Relaxed structures: amorphous B55C28N17 at 2.530 g/cm³

A learned potential made each cell by melting and quenching, and DFT then relaxed it at 0 K.

A cell of the glass, at a fixed density (B55C28N17), relaxed in r2SCAN+rVV10:
100
Lattice="9.1547 0 0 0 9.1547 0 0 0 9.1547" pbc="T T T"
C 6.139 0.71 0.216
B 1.906 0.949 0.295
N 0.5 3.192 0.321
N 2.901 6.752 0.283
C 3.396 1.427 0.351
B 1.769 3.822 0.353
N 5.511 6.498 0.41
B 8.334 6.872 0.38
C 8.506 8.488 0.439
N 0.438 6.173 0.553
B 7.04 8.752 0.804
C 7.063 3.006 0.971
B 6.417 1.676 1.368
B 0.345 2.421 1.535
C 0.976 0.956 1.551
B 3.603 2.364 1.634
N 1.888 4.531 1.61
B 0.538 5.195 1.601
B 3.012 7.423 1.561
B 0.133 8.831 1.724
B 5.379 7.105 1.762
N 4.248 8.115 1.773
C 4.12 3.857 1.869
C 3.096 4.779 2.112
N 6.647 7.987 2.121
B 7.838 2.198 2.221
B 7.301 3.952 2.232
C 8.612 4.666 2.643
B 5.235 4.456 2.661
B 1.657 1.337 2.843
C 6.79 1.249 2.887
N 2.965 1.865 2.877
C 8.979 3.132 2.915
N 5.071 6.006 2.939
B 7.745 7.492 3.01
N 9.09 8.07 3.005
C 2.568 7.338 3.134
B 3.881 8.414 3.12
B 6.205 9.044 3.101
B 3.431 5.856 3.279
C 6.292 3.693 3.487
B 5.938 2.193 3.694
B 1.136 7.249 3.894
N 0.892 1.146 4.13
B 8.434 5.443 4.057
B 5.957 6.071 4.092
N 7.344 6.628 4.078
C 5.012 8.968 4.089
B 3.434 1.686 4.229
B 9.115 2.295 4.211
B 0.332 8.858 4.42
C 4.893 1.362 4.562
N 3.155 5.017 4.57
C 0.654 5.874 4.732
B 2.308 8.33 4.729
C 6.723 4.26 4.815
B 1.777 4.79 4.91
B 2.133 0.96 5.131
B 4.307 4.434 5.264
C 5.663 5.221 5.301
B 4.746 8.005 5.328
N 8.43 2.379 5.522
C 8.327 8.838 5.484
B 7.377 7.505 5.595
B 7.588 3.639 5.848
C 3.278 7.74 5.848
B 7.723 1.027 5.901
N 1.545 3.601 5.937
B 5.258 1.973 5.966
B 2.755 2.448 5.962
C 4.209 3.167 6.217
N 5.919 7.644 6.187
B 0.404 6.221 6.284
B 0.216 3.038 6.567
C 6.407 1.113 6.729
B 5.741 5.981 6.719
B 3.078 6.412 6.734
C 8.126 6.678 6.728
C 2.318 1.038 6.772
B 8.635 8.166 6.924
B 3.327 8.936 6.919
B 5.681 8.878 6.997
B 1.81 4.421 7.211
C 1.597 5.967 7.274
C 4.322 5.71 7.44
B 3.919 4.167 7.49
B 7.439 4.174 7.501
C 7.168 5.745 7.596
N 4.458 8.955 7.801
B 1.165 0.988 7.924
B 6.696 1.618 8.166
B 2.587 2.022 8.181
B 8.98 2.758 8.238
C 2.633 3.625 8.245
B 9.135 9.009 8.266
C 7.335 2.974 8.582
B 1.637 6.365 8.83
B 4.237 6.363 8.846
B 4.597 0.585 9.017
B 6.831 6.249 9.047

A cell of the glass, at a fixed density (B55C28N17), relaxed in r2SCAN+rVV10:
100
Lattice="9.1547 0 0 0 9.1547 0 0 0 9.1547" pbc="T T T"
B 0.098 7.104 0.034
B 4.866 0.36 0.153
C 1.909 1.46 0.273
B 7.077 7.524 0.328
B 8.159 2.546 0.51
B 2.201 4.07 0.643
B 4.636 6.458 0.618
B 5.761 2.728 0.727
N 8.395 8.021 0.686
B 8.26 4.349 0.837
C 1.238 6.479 0.824
B 0.608 5.092 0.887
B 0.543 3.358 1.193
C 6.078 6.816 1.267
C 7.021 2.133 1.508
B 4.323 1.477 1.563
B 2.079 7.498 1.614
C 5.269 0.15 1.682
C 3.625 7.011 1.745
B 1.466 1.032 1.794
C 3.041 4.062 1.929
B 4.975 7.791 1.885
B 6.759 0.681 2.013
B 8.854 8.613 1.954
N 1.254 8.728 2.033
B 3.853 5.378 2.146
B 6.398 5.478 2.067
N 7.531 4.574 2.163
C 0.841 2.404 2.514
B 3.818 2.774 2.451
N 5.147 4.971 2.613
B 7.397 3.092 2.794
B 1.811 3.657 2.818
N 7.817 9.128 2.796
B 5.196 3.566 2.966
C 8.852 2.614 3.632
C 6.216 3.314 4.075
C 1.392 4.454 4.149
B 9.097 4.046 4.207
B 4.371 2.859 4.313
B 1.736 5.921 4.45
B 7.733 8.93 4.374
N 3.097 6.361 4.644
N 0.661 6.881 4.602
B 6.602 4.684 4.677
N 7.363 7.428 4.723
B 3.481 7.739 4.659
N 4.892 8.087 4.731
B 1.033 8.306 4.697
N 2.428 8.74 4.67
B 5.191 0.321 4.803
B 8.422 6.462 4.771
B 2.702 0.969 4.927
B 0.302 1.638 4.855
B 5.985 7.104 4.919
B 6.866 2.272 4.96
N 8.087 4.943 4.955
B 4.073 5.372 4.983
C 9.092 0.151 5.121
C 6.626 0.758 5.07
C 4.168 1.461 5.054
B 2.228 3.474 5.071
C 3.67 3.946 5.335
C 5.56 5.67 5.324
C 1.673 2.055 5.531
N 7.505 2.797 6.161
B 8.099 4.155 6.426
C 4.214 1.759 6.593
B 4.388 3.609 6.646
N 6.61 0.623 6.734
B 5.703 5.058 6.746
C 9.018 8.815 6.697
B 2.369 1.629 6.881
B 7.503 1.809 7.141
B 0.755 7.579 7.136
B 7.472 8.603 7.093
N 0.262 4.042 7.155
B 5.128 0.672 7.295
N 7.083 4.977 7.352
N 2.206 7.442 7.417
B 7.633 6.33 7.59
C 9.095 6.47 7.728
B 0.327 0.683 7.822
B 4.078 2.604 7.939
B 0.694 5.182 7.876
B 5.192 7.328 7.916
C 6.741 7.502 7.904
B 2.868 8.618 7.867
B 0.499 2.914 7.98
C 4.418 8.636 8.048
B 4.749 4.397 8.122
B 2.798 6.265 8.062
C 1.945 0.725 8.151
C 4.345 6.002 8.219
C 8.536 1.802 8.281
B 7.09 4.357 8.754
C 1.846 5.343 8.942
C 4.686 1.854 9.133
C 1.574 2.809 9.114
N 5.791 3.968 9.106

A cell of the glass, at a fixed density (B55C28N17), relaxed in r2SCAN+rVV10:
100
Lattice="9.1547 0 0 0 9.1547 0 0 0 9.1547" pbc="T T T"
C 7.739 4.927 0.088
C 0.134 4.746 0.156
B 6 7.954 0.233
B 3.499 5.084 0.333
B 1.093 5.997 0.333
B 6.55 1.07 0.598
B 6.019 2.691 0.613
B 3.948 0.456 0.719
B 5.653 5.632 0.791
B 1.592 8.675 0.854
C 7.995 0.507 1.029
N 3.523 1.867 1.037
C 0.709 7.338 1.14
B 8.284 7.286 1.073
B 4.371 3.013 1.16
B 0.661 3.788 1.329
N 5.336 7.039 1.266
B 7.207 5.04 1.574
B 9.143 1.387 1.674
B 2.302 2.061 1.703
C 3.456 4.291 1.662
N 8.806 2.836 1.799
C 1.414 0.777 1.874
B 4.116 7.569 1.921
C 2.043 3.636 2.021
B 7.512 3.434 2.071
N 3.988 8.991 2.14
N 7.74 6.356 2.225
B 6.119 2.571 2.278
B 6.18 6.17 2.435
B 7.854 8.832 2.413
C 0.829 7.298 2.672
N 3.35 6.824 2.882
B 2.625 0.137 3.022
B 5.203 0.187 3.001
B 3.797 5.217 3.011
N 6.598 8.734 2.985
C 8.835 6.357 3.235
C 5.413 1.72 3.326
C 8.955 8.116 3.335
C 2.142 7.587 3.361
B 1.699 4.242 3.476
C 5.261 5.709 3.645
B 9.15 4.921 3.931
N 2.846 4.757 4.095
B 4.281 2.223 4.226
B 4.353 6.989 4.168
B 6.345 8.245 4.286
N 4.898 8.453 4.307
C 3.117 1.084 4.474
B 6.2 2.177 4.659
B 5.681 4.757 4.801
B 8.783 7.903 4.829
B 2.118 7.528 4.918
B 8.725 2.517 5.029
N 8.5 4.103 4.989
C 5.158 3.271 5.123
B 4.141 0.132 5.244
N 0.993 2.527 5.206
C 7.534 1.578 5.297
B 0.886 4.007 5.262
B 2.881 5.385 5.442
N 3.37 6.874 5.399
C 7.281 7.899 5.408
B 2.034 1.497 5.491
C 0.876 7.787 5.848
N 6.501 5.282 5.901
B 7.614 0.145 5.992
N 1.432 5.19 6.064
B 7.182 6.531 6.061
B 7.787 4.534 6.342
B 0.546 6.354 6.37
B 4.42 3.384 6.458
N 3.678 4.732 6.636
C 4.438 8.921 6.695
B 3.996 7.368 6.808
B 0.701 9.154 6.793
B 8.05 1.91 6.859
N 8.36 5.962 6.895
C 1.978 0.853 6.961
C 8.411 0.471 7.312
B 4.518 5.771 7.423
C 8.111 3.287 7.466
B 2.357 4.726 7.504
B 3.032 8.947 7.511
B 2.573 2.204 7.622
C 4.254 2.347 7.586
B 4.826 0.822 7.721
N 1.777 3.384 7.842
B 0.384 3.68 8.152
B 7.792 6.181 8.296
B 2.977 7.277 8.294
B 5.029 3.415 8.606
B 7.136 3.638 8.614
C 4.945 5.024 8.731
C 2.379 5.868 8.667
B 8.051 8.989 8.689
C 7.449 7.547 8.907
C 5.428 0.216 9.12
C 2.856 8.59 9.098

A cell of the glass, at a fixed density (B55C28N17), relaxed in r2SCAN+rVV10:
100
Lattice="9.1547 0 0 0 9.1547 0 0 0 9.1547" pbc="T T T"
B 2.211 6.435 0.025
C 3.763 2.109 0.23
N 1.349 8.934 0.192
B 0.814 1.184 0.38
B 7.598 4.383 0.437
C 6.159 3.76 0.546
B 0.321 7.865 0.55
C 8.01 8.207 0.498
C 3.669 6.155 0.578
C 0.72 6.347 0.553
B 7.393 0.511 0.819
B 4.677 7.362 1.095
C 4.145 8.838 1.066
B 2.498 8.765 1.204
B 1.827 3.389 1.363
B 3.87 4.946 1.497
C 1.285 1.947 1.639
N 7.853 5.16 1.615
B 4.328 2.276 1.651
C 5.345 4.498 1.702
C 5.694 3.045 1.813
B 0.038 5.716 1.831
B 6.463 5.569 1.924
B 7.421 7.718 1.856
C 6.007 7.054 2.005
C 7.366 1.06 2.347
N 2.692 4.235 2.293
B 2.182 0.925 2.536
C 2.015 8.361 2.529
B 4.253 0.31 2.559
B 6.481 2.191 2.819
C 3.605 1.704 2.892
N 8.37 7.881 3.045
B 1.978 5.373 3.142
B 0.83 1.931 3.162
N 0.605 5.751 3.176
B 0.693 8.178 3.2
B 3.071 7.551 3.362
C 8.541 1.425 3.461
B 5.423 7.285 3.463
B 7.73 0.022 3.568
B 3.084 3.272 3.646
C 4.377 8.383 3.647
N 3.064 6.135 3.728
B 2.427 1.526 4.141
C 1.622 2.889 4.229
B 9.014 6.809 4.234
B 4.195 5.429 4.327
N 6.402 2.359 4.395
B 7.984 2.216 4.635
C 5.551 6.2 4.577
N 0.887 7.874 4.588
C 4.107 3.935 4.774
N 6.88 9.028 4.806
B 5.617 3.479 5.035
B 3.817 8.644 5.056
C 2.737 0.572 5.319
B 6.314 1.09 5.324
B 6.793 5.639 5.265
B 0.926 3.51 5.443
C 8.016 6.563 5.461
B 1.381 8.84 5.48
B 7.144 7.913 5.692
C 8.681 2.689 5.959
B 3.02 3.831 6.046
N 6.544 4.295 6.029
B 4.95 6.616 6.007
N 4.131 7.735 6.093
C 1.64 4.613 6.335
B 3.111 1.162 6.692
N 6.048 1.307 6.694
B 7.832 3.732 6.743
C 0.627 0.055 6.792
B 8.884 6.664 6.837
B 0.132 1.52 6.994
B 1.268 6.09 6.977
B 8.558 8.333 6.988
C 3.252 2.679 7.075
C 6.958 8.109 7.215
B 5.692 4.601 7.257
N 4.99 5.808 7.253
B 3.626 7.833 7.46
B 6.469 0.263 7.635
N 3.243 0.145 7.778
B 1.1 4.588 7.845
N 2.181 7.115 7.778
B 1.729 8.639 7.888
B 6.244 2.086 7.952
B 4.365 2.744 8.13
C 8.416 4.288 8.169
B 7.867 7.338 8.216
C 5.701 3.486 8.307
B 9.061 5.839 8.336
B 4.326 6.557 8.325
N 0.18 1.83 8.411
B 2.666 2.794 8.547
B 0.287 3.224 8.628
N 6.61 1.03 8.861
C 1.658 3.8 9.049
B 3.817 0.61 9.064

A cell of the glass, at a fixed density (B55C28N17), relaxed in r2SCAN+rVV10:
100
Lattice="9.1547 0 0 0 9.1547 0 0 0 9.1547" pbc="T T T"
B 1.219 1.132 0.211
B 3.957 1.976 0.185
C 8.483 5.779 0.212
B 8.415 4.269 0.533
B 1.854 5.841 0.514
N 1.429 2.532 0.565
N 8.746 8.174 0.837
B 3.51 8.808 0.843
N 6.264 8.944 0.845
C 1.962 9.142 0.942
N 4.159 7.408 1.021
B 5.56 4.638 1.125
B 8.05 6.912 1.071
N 7.841 1.56 1.179
B 1.03 8.022 1.202
B 5.672 7.714 1.253
B 7.524 0.189 1.605
N 4.371 2.084 1.647
C 1.75 6.741 1.832
B 0.835 2.72 1.94
C 8.809 3.815 1.933
C 6.733 6.843 1.909
B 3.278 6.649 2.004
B 7.974 2.507 2.195
B 6.561 5.403 2.237
B 2.697 0.311 2.267
B 4.246 3.259 2.518
B 4.311 0.908 2.551
B 4.955 4.877 2.683
B 8.297 4.822 3.036
B 7.64 7.449 3.131
N 7.561 8.903 3.108
N 2.973 3.331 3.221
C 3.725 5.745 3.151
B 1.065 6.724 3.199
C 0.938 1.74 3.271
C 2.057 0.749 3.581
B 2.624 4.652 3.621
C 6.572 4.782 3.624
C 8.742 6.342 3.573
C 7.746 2.242 3.732
N 4.835 0.934 3.933
B 5.402 3.78 3.94
B 2.498 2.189 4.095
B 7.32 0.733 4.163
C 9.068 1.714 4.2
B 3.567 6.872 4.201
B 5.343 2.197 4.425
B 7.771 3.68 4.372
N 2.025 7.324 4.354
C 1.527 4.845 4.741
B 9.052 5.049 4.656
B 1.733 8.811 4.721
C 4.66 7.584 4.964
B 6.596 5.099 5.149
B 4.52 9.139 5.08
B 1.639 6.257 5.338
B 8.881 0.959 5.586
C 2.681 2.506 5.594
B 5.043 4.116 5.621
B 5.948 7.076 5.638
C 7.959 4.476 5.713
C 7.275 0.529 5.756
B 2.06 3.862 5.818
N 5.432 2.512 5.902
C 0.901 8.99 6.003
B 7.154 8.175 6.284
N 4.154 0.525 6.363
C 4.104 5.04 6.45
B 4.291 6.629 6.367
B 3.989 2.058 6.536
B 5.692 5.52 6.537
B 6.41 1.553 6.595
B 1.585 2.296 6.632
N 1.137 6.491 6.636
B 0.358 7.706 6.72
C 0.683 1.098 6.899
B 7.807 4.203 7.228
C 1.675 3.934 7.357
C 8.058 7.589 7.442
B 1.06 5.377 7.534
N 4.027 7.447 7.597
B 4.032 8.901 7.556
B 3.311 4.387 7.779
C 6.56 5.17 7.817
C 4.064 2.909 8.052
B 7.597 6.256 8.149
N 6.448 1.669 8.167
C 0.079 0.807 8.274
B 5.564 2.924 8.421
C 8.461 3.367 8.41
B 8.666 8.58 8.519
B 0.853 3.278 8.562
B 8.008 1.846 8.816
B 3.811 6.735 8.809
C 4.142 0.497 8.906
C 5.958 4.333 8.933
N 3.112 5.492 8.943
N 0.696 5.725 8.898
B 5.687 0.605 8.997

A cell of the glass, at a fixed density (B55C28N17), relaxed in r2SCAN+rVV10:
100
Lattice="9.1547 0 0 0 9.1547 0 0 0 9.1547" pbc="T T T"
C 7.09 7.216 0.03
B 1.164 2.148 0.138
B 4.419 5.29 0.15
C 9.101 1.034 0.168
B 3.058 0.198 0.328
B 5.17 0.883 0.257
C 3.015 4.566 0.272
C 8.05 5.896 0.26
B 7.62 1.362 0.44
B 8.616 7.32 0.363
C 4.659 6.789 0.632
B 1.788 5.267 1.033
B 6.037 7.407 1.128
B 5.842 3.803 1.16
B 3.208 3.383 1.274
C 2.076 6.799 1.292
B 8.32 4.95 1.426
N 5.349 9.053 1.371
B 8.718 0.283 1.517
C 1.872 2.512 1.526
N 0.572 4.645 1.676
B 3.579 6.897 1.67
C 8.975 7.965 1.839
N 2.937 0.232 1.854
C 4.64 3.162 1.986
C 7.146 4.059 1.98
C 7.498 1.225 2.14
B 6.092 0.665 2.343
B 0.793 3.338 2.252
B 1.258 7.562 2.304
B 4.23 8.945 2.43
B 2.466 1.482 2.458
B 7.794 2.781 2.451
N 6.595 7.18 2.536
B 7.965 7.48 2.881
N 4.114 7.385 3.073
B 4.5 2.164 3.325
C 5.095 3.703 3.437
B 6.533 4.275 3.422
N 5.126 0.725 3.462
C 8.988 2.77 3.486
B 5.584 7.221 3.518
B 8.147 1.503 3.702
N 1.744 7.682 3.71
C 2.959 2.07 3.876
B 3.091 7.478 4.167
N 8.478 7.446 4.333
C 2.782 3.441 4.506
B 4.118 4.206 4.511
B 8.917 3.839 4.66
C 7.279 4.872 4.68
N 0.632 5.085 4.666
B 0.748 7.787 4.675
B 5.705 0.2 4.778
C 7.358 0.794 4.888
B 8.519 5.942 4.913
C 5.98 7.655 4.896
B 1.952 4.542 5.121
B 7.419 8.261 5.115
B 2.552 1.408 5.273
N 3.461 7.42 5.643
B 6.241 5.535 5.726
N 1.117 1.393 5.81
C 4.701 5.127 5.759
B 4.904 7.851 5.903
B 7.426 3.737 5.964
B 6.398 1.428 6.08
B 4.714 3.603 6.142
B 3.368 5.863 6.075
N 1.095 8.069 6.092
C 8.9 3.551 6.331
B 7.796 0.205 6.428
B 0.458 0.297 6.364
B 4.93 0.427 6.394
C 3.368 0.784 6.417
C 6.163 2.952 6.405
B 0.523 4.974 6.414
N 8.581 6.17 6.503
B 0.778 2.52 6.737
C 2.142 5.06 6.683
B 2.676 8.45 6.651
C 7.122 6.021 6.953
B 0.305 7.208 7.01
N 3.991 3.196 7.384
C 5.349 8.183 7.433
B 6.396 0.39 7.522
B 3.26 1.843 7.674
B 6.648 7.314 7.721
B 5.414 3.42 7.791
B 2.678 3.94 7.887
C 1.719 2.602 7.96
B 0.102 0.102 8.12
C 2.847 8.127 8.249
B 6.981 5.394 8.432
N 0.4 7.769 8.392
B 4.304 7.674 8.509
N 6.466 1.162 8.809
N 3.887 1.216 8.94
C 5.744 4.481 8.873
B 1.802 7.46 9.026
